Relaxed crystal structures

MnMoO4 (F-43m), relaxed in PBE:
{"group": "F-43m", "cell": {"a": 8.666}, "sites": [["Mn", "4a", 0, 0, 0], ["Mo", "4c", 0.25, 0.25, 0.25], ["O", "16e", 0.1314, 0.1314, 0.1314]]}

MnV2O6 (I4/mmm), relaxed in PBE:
{"group": "I4/mmm", "cell": {"a": 10.086, "c": 9.957}, "sites": [["Mn", "4d", 0, 0.5, 0.25], ["V", "8i", 0.2464, 0, 0], ["O", "8h", 0.143, 0.143, 0], ["O", "16n", 0, 0.3422, 0.1376]]}

MnMo2O7 (P42/m), relaxed in PBE:
{"group": "P4_2/m", "cell": {"a": 8.355, "c": 10.597}, "sites": [["Mn", "2e", 0, 0, 0.25], ["Mo", "4j", 0.2924, 0.9106, 0], ["O", "2d", 0.5, 0, 0], ["O", "4j", 0.3048, 0.7078, 0], ["O", "8k", 0.1856, 0.9716, 0.1371]]}

MgCr2O7 (Ama2), relaxed in PBE:
{"group": "Ama2", "cell": {"a": 10.231, "b": 11.257, "c": 11.267}, "sites": [["Mg", "4a", 0, 0, 0], ["Cr", "4b", 0.25, 0.182, 0.1086], ["Cr", "4b", 0.25, 0.8911, 0.8181], ["O", "4b", 0.25, 0.2508, 0.2489], ["O", "4b", 0.25, 0.2803, 0.0089], ["O", "4b", 0.25, 0.9913, 0.7202], ["O", "8c", 0.118, 0.0992, 0.0954], ["O", "8c", 0.1182, 0.9041, 0.901]]}

MgCr2O7 (Pm), relaxed in PBE:
{"group": "Pm", "cell": {"a": 7.601, "b": 10.242, "c": 7.606, "beta": 89.25}, "sites": [["Mg", "2c", 0, 0.25, 0], ["Cr", "1a", 0.2812, 0, 0.8748], ["Cr", "1a", 0.676, 0, 0.0435], ["O", "1a", 0.5132, 0, 0.8805], ["O", "1a", 0.2262, 0, 0.6754], ["O", "1a", 0.5865, 0, 0.2317], ["O", "2c", 0.2022, 0.1314, 0.9727], ["O", "2c", 0.7971, 0.1322, 0.0188], ["Cr", "1b", 0.1234, 0.5, 0.2769], ["Cr", "1b", 0.9579, 0.5, 0.6771], ["O", "1b", 0.1198, 0.5, 0.5089], ["O", "1b", 0.3224, 0.5, 0.2151], ["O", "1b", 0.7688, 0.5, 0.5939], ["O", "2c", 0.0249, 0.3685, 0.2015], ["O", "2c", 0.9834, 0.3679, 0.7974]]}

MnV2O6 (I4122), relaxed in PBE:
{"group": "I4_122", "cell": {"a": 10.602, "c": 11.687}, "sites": [["Mn", "4a", 0, 0, 0], ["V", "8f", 0.8499, 0.25, 0.125], ["O", "8e", 0.7527, 0.2473, 0], ["O", "16g", 0.0575, 0.8783, 0.1154]]}
